Relaxed crystal structures

(NO)(SO3Cl) (P21/c), relaxed in r2SCAN+D4:
{"group": "P2_1/c", "cell": {"a": 9.09, "b": 6.833, "c": 7.355, "beta": 105.76}, "sites": [["N", "4e", 0.2408, 0.0756, 0.242], ["S", "4e", 0.2133, 0.55, 0.1637], ["Cl", "4e", 0.3989, 0.7407, 0.2791], ["O", "4e", 0.0985, 0.6802, 0.054], ["O", "4e", 0.1217, 0.0443, 0.1739], ["O", "4e", 0.1844, 0.0399, 0.8274], ["O", "4e", 0.2785, 0.0866, 0.5538]]}

NO3Cl (P212121), relaxed in r2SCAN+D4:
{"group": "P2_12_12_1", "cell": {"a": 3.9, "b": 6.669, "c": 11.898}, "sites": [["Cl", "4a", 0.2101, 0.9436, 0.2614], ["N", "4a", 0.1563, 0.9894, 0.0419], ["O", "4a", 0.021, 0.8776, 0.1404], ["O", "4a", 0.3713, 0.1119, 0.0574], ["O", "4a", 0.0132, 0.9316, 0.9589]]}

(N2O4)(Cl2) (P21/c), relaxed in r2SCAN+D4:
{"group": "P2_1/c", "cell": {"a": 8.622, "b": 6.572, "c": 5.084, "beta": 96.55}, "sites": [["N", "4e", 0.086, 0.9785, 0.9179], ["O", "4e", 0.1975, 0.0645, 1.0203], ["O", "4e", 1.0613, 0.8702, 0.7308], ["Cl", "4e", 0.4257, 0.0143, 0.636]]}

(N2O4)(Cl2) (P212121), relaxed in r2SCAN+D4:
{"group": "P2_12_12_1", "cell": {"a": 5.473, "b": 4.512, "c": 11.787}, "sites": [["N", "4a", 0.244, 0.055, 0.1315], ["Cl", "4a", 0.5806, 0.1672, 0.1266], ["O", "4a", 0.1203, 0.2265, 0.1814], ["O", "4a", 0.203, 0.8295, 0.0843]]}

(HNO3)2(Cl2) (P21/c), relaxed in r2SCAN+D4:
{"group": "P2_1/c", "cell": {"a": 11.442, "b": 6.043, "c": 4.949, "beta": 82.67}, "sites": [["N", "4e", 0.1662, 0.0089, 0.0949], ["O", "4e", 0.1317, 0.9125, 0.9011], ["O", "4e", 0.0801, 0.0947, 0.2871], ["O", "4e", 0.2645, 0.036, 0.1398], ["H", "4e", 0.0048, 0.0709, 0.2123], ["Cl", "4e", 0.4364, -0.0073, 0.6572]]}

P2NCl7 (C2/c), relaxed in r2SCAN+D4:
{"group": "C2/c", "cell": {"a": 9.723, "b": 13.578, "c": 9.971, "beta": 123.02}, "sites": [["N", "4e", 0, -0.0127, 0.25], ["P", "8f", 0.1616, 0.9533, 0.4041], ["Cl", "8f", 0.2948, 0.0688, 0.5242], ["Cl", "8f", 0.1196, 0.877, 0.5494], ["Cl", "8f", 0.298, 0.8683, 0.3587], ["Cl", "4e", 0, 0.2577, 0.25]]}

P2NBrCl6 (C2/c), relaxed in r2SCAN+D4:
{"group": "C2/c", "cell": {"a": 9.834, "b": 14.048, "c": 9.981, "beta": 124.57}, "sites": [["N", "4e", 0, 0.9833, 0.25], ["P", "8f", 0.1623, 0.9497, 0.4093], ["Cl", "8f", 0.2974, 0.0619, 0.5322], ["Cl", "8f", 0.1193, 0.877, 0.5535], ["Cl", "8f", 0.2986, 0.8665, 0.3678], ["Br", "4e", 0, 0.2558, 0.25]]}

(HNO3)2(Cl2) (P21/c), relaxed in r2SCAN+D4:
{"group": "P2_1/c", "cell": {"a": 12.083, "b": 5.862, "c": 4.78, "beta": 81.93}, "sites": [["N", "4e", 0.1595, 0.0253, 0.081], ["O", "4e", 0.1467, 0.9501, 0.8167], ["O", "4e", 0.0727, 0.0634, 0.2447], ["O", "4e", 0.2526, 0.046, 0.129], ["H", "4e", 0.0651, 0.9568, 0.8093], ["Cl", "4e", 0.4339, 1.0019, 0.6497]]}

P2NCl7 (C2/m), relaxed in r2SCAN+D4:
{"group": "C2/m", "cell": {"a": 14.545, "b": 8.597, "c": 9.33, "beta": 110.32}, "sites": [["N", "4i", 0.2313, 0, 0.8548], ["P", "4i", 0.1947, 0, 0.9925], ["P", "4i", 0.2052, 0, 0.679], ["Cl", "4i", 0.3085, 0, 0.1844], ["Cl", "4i", 0.3249, 0, 0.6268], ["Cl", "8j", 0.1154, 0.1876, -0.0027], ["Cl", "8j", 0.1264, 0.1846, 0.5801], ["Cl", "2b", 0, 0.5, 0], ["Cl", "2d", 0, 0.5, 0.5]]}

(HNO3)2(Cl2) (P-1), relaxed in r2SCAN+D4:
{"group": "P-1", "cell": {"a": 10.759, "b": 5.566, "c": 3.697, "alpha": 55.56, "beta": 75.37, "gamma": 94.46}, "sites": [["N", "2i", 0.1746, -0.0219, 0.1141], ["O", "2i", 0.1021, 0.7938, 0.1172], ["O", "2i", 0.1332, 0.227, 0.0234], ["O", "2i", 0.2762, -0.0369, 0.1871], ["H", "2i", 0.0518, 0.2102, -0.0495], ["Cl", "2i", 0.4337, 0.6006, 0.0599]]}

(HNO3)2(Cl2) (P21/c), relaxed in r2SCAN+D4:
{"group": "P2_1/c", "cell": {"a": 6.953, "b": 6.749, "c": 7.675, "beta": 109.31}, "sites": [["N", "4e", 0.1551, 0.0284, 0.3759], ["O", "4e", 0.0453, 0.0203, 0.2144], ["O", "4e", 0.1326, 0.1898, 0.4747], ["O", "4e", 0.2792, 0.9103, 0.4609], ["H", "4e", 0.0394, 0.2825, 0.3861], ["Cl", "4e", 0.4627, 1.0057, 0.8628]]}

(HNO3)2(Cl2) (P21/c), relaxed in r2SCAN+D4:
{"group": "P2_1/c", "cell": {"a": 8.973, "b": 4.829, "c": 8.287, "beta": 97.32}, "sites": [["N", "4e", 0.1421, 0.1234, 0.1906], ["O", "4e", 0.1543, 0.9102, 0.1138], ["O", "4e", 0.0343, 0.3083, 0.1286], ["O", "4e", 0.2143, 1.1916, 0.3153], ["H", "4e", 0.9735, 0.2143, 0.0354], ["Cl", "4e", 0.5075, 0.1271, 0.096]]}
